Relaxed surfaces of WPt3 (Cm)

Miller indices refer to the conventional cell with roughly a = 8.8 Å, b = 3.9 Å, c = 21.2 Å, beta = 94.5°. A slab's termination, or an adsorbate's site, needn't be the most stable one. Unless it was free, the lattice is the bulk crystal's, which may come from another functional.

A (001) slab (18 Pt and 6 W atoms), relaxed in r2SCAN with the first 14 atoms held:
24
Lattice="3.9128 0 0 -1.9564 4.4143 0 0 0 34.9589" pbc="T T F"
Pt 0 2.639 11.753
W 1.956 4.412 12.627
Pt 1.956 1.761 13.487
Pt 0 3.567 14.379
Pt 0 0.904 15.252
W 1.956 2.649 16.197
Pt 0 4.405 17.01
Pt 0 1.844 17.881
W 1.956 3.578 18.811
Pt 1.956 0.94 19.607
Pt 0 2.744 20.528
Pt 0 0.011 21.477
Pt 1.956 1.801 22.362
W 0 3.571 23.134
Pt 1.956 2.519 7.472
Pt 0 4.382 8.334
W 0 1.718 8.926
Pt 1.956 3.53 10.062
Pt 1.956 0.867 10.938
Pt 0 0.855 24.078
Pt 1.956 2.704 24.914
W 1.956 0.035 25.923
Pt 0 1.804 26.659
Pt 1.956 3.649 27.46

A (001) slab (18 Pt and 6 W atoms), relaxed in r2SCAN with the first 14 atoms held:
24
Lattice="3.9128 0 0 -1.9564 4.4143 0 0 0 34.9482" pbc="T T F"
W 1.956 1.735 11.791
Pt 0 3.504 12.57
Pt 0 0.888 13.482
Pt 1.956 2.564 14.42
Pt 0 4.395 15.357
W 0 1.753 16.069
Pt 1.956 3.495 17.07
Pt 1.956 0.85 17.946
Pt 0 2.639 18.804
W 1.956 4.412 19.677
Pt 1.956 1.761 20.537
Pt 0 3.567 21.429
Pt 0 0.904 22.302
W 1.956 2.649 23.247
Pt 0 1.655 7.482
Pt 1.956 3.502 8.272
W 1.956 0.852 9.017
Pt 0 2.599 10.025
Pt 0 0.032 10.865
Pt 0 4.385 24.032
Pt 0 1.818 24.906
W 1.956 3.547 25.905
Pt 1.956 0.926 26.649
Pt 0 2.785 27.481

A (100) slab (54 Pt and 18 W atoms), relaxed in r2SCAN with the first 30 atoms held:
72
Lattice="3.9128 0 0 0 21.2234 0 0 0 28.6238" pbc="T T F"
Pt 0 5.092 11.661
Pt 1.956 15.78 11.771
Pt 1.956 0.728 12.081
Pt 0 11.31 12.08
W 0 17.523 12.441
Pt 1.956 7.011 12.453
Pt 0 2.524 12.798
Pt 1.956 13.213 12.876
Pt 0 8.807 13.226
Pt 1.956 19.407 13.212
Pt 1.956 4.302 13.56
W 0 14.99 13.572
W 1.956 10.68 13.905
W 0 21.22 13.917
Pt 0 6.243 14.317
Pt 1.956 16.85 14.255
Pt 1.956 1.79 14.63
Pt 0 12.399 14.627
W 1.956 7.996 15.028
Pt 0 18.675 15.027
W 0 3.732 15.382
Pt 1.956 14.336 15.406
Pt 0 9.851 15.703
Pt 1.956 20.502 15.742
Pt 1.956 5.44 16.061
Pt 0 16.128 16.171
Pt 0 1.076 16.482
Pt 1.956 11.658 16.481
W 1.956 17.87 16.841
Pt 0 7.359 16.853
Pt 0 15.457 7.453
Pt 1.956 10.899 7.834
Pt 0 0.068 7.92
W 1.956 17.069 8.212
Pt 0 18.76 8.354
Pt 1.956 2.123 8.534
Pt 0 12.896 8.485
Pt 1.956 8.462 8.879
Pt 0 3.972 9.211
W 1.956 14.624 9.198
W 0 10.309 9.531
W 1.956 20.892 9.564
Pt 1.956 5.965 9.916
Pt 0 16.55 9.944
Pt 0 1.438 10.217
Pt 1.956 12.073 10.252
W 0 7.651 10.611
Pt 1.956 18.374 10.588
W 1.956 3.419 10.922
Pt 0 13.977 11.035
Pt 0 20.124 11.325
Pt 1.956 9.52 11.354
Pt 1.956 2.808 17.291
Pt 0 13.52 17.255
Pt 1.956 9.148 17.569
Pt 0 19.733 17.618
Pt 0 4.606 17.895
W 1.956 15.351 17.954
W 1.956 0.312 18.263
W 0 11.01 18.32
Pt 1.956 6.573 18.638
Pt 0 17.227 18.627
Pt 1.956 12.703 19.042
Pt 1.956 19.069 19.296
W 0 8.378 19.392
Pt 0 2.506 19.613
Pt 0 14.725 19.649
W 1.956 4.136 19.66
Pt 0 21.172 19.887
Pt 1.956 10.212 20.048
Pt 0 5.755 20.419
Pt 1.956 7.759 21.061

A (10-1) slab (54 Pt and 18 W atoms), relaxed in r2SCAN with the first 32 atoms held:
72
Lattice="3.9128 0 0 0 22.3356 0 0 0 27.3519" pbc="T T F"
W 1.956 1.439 11.6
Pt 1.956 4.167 11.61
Pt 1.956 6.953 11.618
Pt 1.956 9.705 11.551
Pt 1.956 12.59 11.619
Pt 1.956 15.355 11.551
Pt 1.956 18.116 11.601
Pt 1.956 20.9 11.564
Pt 0 2.741 12.897
Pt 0 22.268 12.93
W 0 5.497 12.955
W 0 8.406 12.98
Pt 0 11.14 13.033
Pt 0 13.935 13.028
Pt 0 16.728 12.98
W 0 19.504 12.963
Pt 1.956 1.266 14.331
Pt 1.956 6.936 14.306
Pt 1.956 9.702 14.32
W 1.956 15.273 14.331
Pt 1.956 20.871 14.325
Pt 1.956 4.192 14.381
W 1.956 12.499 14.373
Pt 1.956 18.125 14.358
Pt 0 8.29 15.733
Pt 0 13.94 15.733
Pt 0 19.485 15.745
W 0 0.024 15.782
Pt 0 2.752 15.792
Pt 0 5.538 15.799
Pt 0 11.175 15.8
Pt 0 16.701 15.782
Pt 0 22.325 7.436
Pt 0 5.662 7.478
Pt 0 8.343 7.505
Pt 0 10.991 7.491
Pt 0 19.668 7.485
W 0 2.777 7.639
Pt 1.956 4.155 8.511
W 1.956 20.889 8.581
Pt 1.956 1.372 8.655
W 1.956 6.887 8.781
W 1.956 9.792 8.823
Pt 1.956 12.624 8.856
Pt 1.956 15.368 8.852
Pt 1.956 18.114 8.872
W 0 16.734 9.999
Pt 0 2.7 10.177
Pt 0 5.575 10.23
Pt 0 8.342 10.183
Pt 0 11.158 10.164
W 0 13.894 10.186
Pt 0 19.533 10.235
Pt 0 22.332 10.212
Pt 1.956 1.372 17.119
W 1.956 4.107 17.147
Pt 1.956 12.567 17.121
Pt 1.956 20.859 17.111
W 1.956 6.969 17.198
Pt 1.956 9.716 17.198
Pt 1.956 15.349 17.286
W 1.956 18.151 17.384
Pt 0 22.287 18.334
W 0 13.868 18.439
Pt 0 2.862 18.498
Pt 0 5.541 18.483
Pt 0 8.247 18.498
W 0 11.148 18.509
Pt 0 16.781 18.503
Pt 0 19.441 18.514
Pt 1.956 12.618 19.779
Pt 1.956 9.889 19.851

A (20-1) slab (54 Pt and 18 W atoms), relaxed in r2SCAN with the first 27 atoms held:
72
Lattice="3.9128 0 0 1.9564 21.3347 0 0 0 27.875" pbc="T T F"
Pt 3.913 3.716 11.75
Pt 1.956 10.878 11.748
Pt 3.913 18.045 11.772
Pt 3.913 1.037 12.279
Pt 1.956 8.193 12.352
Pt 3.913 15.316 12.366
Pt 1.956 19.685 12.849
Pt 1.956 5.459 12.891
Pt 3.913 12.576 12.919
W 1.956 2.782 13.416
W 3.913 9.885 13.403
W 1.956 16.883 13.381
W 3.913 7.027 13.948
Pt 3.913 21.291 13.943
W 1.956 14.172 13.966
Pt 3.913 4.313 14.432
Pt 1.956 11.418 14.463
Pt 3.913 18.568 14.525
Pt 3.913 1.565 15.015
Pt 1.956 8.703 14.991
Pt 3.913 15.851 15.018
Pt 1.956 6.028 15.603
Pt 3.913 13.153 15.626
W 1.956 20.197 15.589
Pt 1.956 3.148 16.127
Pt 3.913 10.311 16.125
Pt 1.956 17.477 16.15
Pt 3.913 11.33 7.515
Pt 1.956 18.423 7.59
Pt 1.956 1.958 7.971
Pt 3.913 8.746 8.044
Pt 1.956 15.81 8.038
Pt 3.913 6.122 8.543
Pt 1.956 13.167 8.566
Pt 3.913 20.198 8.552
W 3.913 17.395 8.91
W 3.913 3.246 9.117
W 1.956 10.403 9.051
Pt 3.913 0.549 9.55
W 1.956 7.554 9.596
W 3.913 14.692 9.623
Pt 1.956 4.84 9.867
Pt 3.913 12.009 10.114
Pt 1.956 19.228 10.172
Pt 1.956 2.152 10.68
Pt 3.913 9.26 10.676
Pt 1.956 16.422 10.687
W 3.913 20.748 11.18
Pt 3.913 6.553 11.254
Pt 1.956 13.715 11.28
Pt 1.956 0.488 16.648
Pt 3.913 7.625 16.679
Pt 1.956 14.756 16.702
Pt 3.913 4.877 17.224
Pt 3.913 19.101 17.192
Pt 1.956 11.984 17.286
W 3.913 2.197 17.812
W 1.956 9.289 17.803
W 3.913 16.3 17.769
W 1.956 6.485 18.308
W 3.913 13.644 18.302
Pt 1.956 20.793 18.326
Pt 1.956 3.774 18.82
Pt 3.913 10.788 18.854
Pt 1.956 18.094 19.232
Pt 3.913 8.13 19.329
Pt 1.956 15.408 19.348
Pt 1.956 0.906 19.536
W 3.913 19.64 19.67
Pt 1.956 12.747 19.847
Pt 3.913 5.518 19.861
Pt 3.913 2.602 20.271
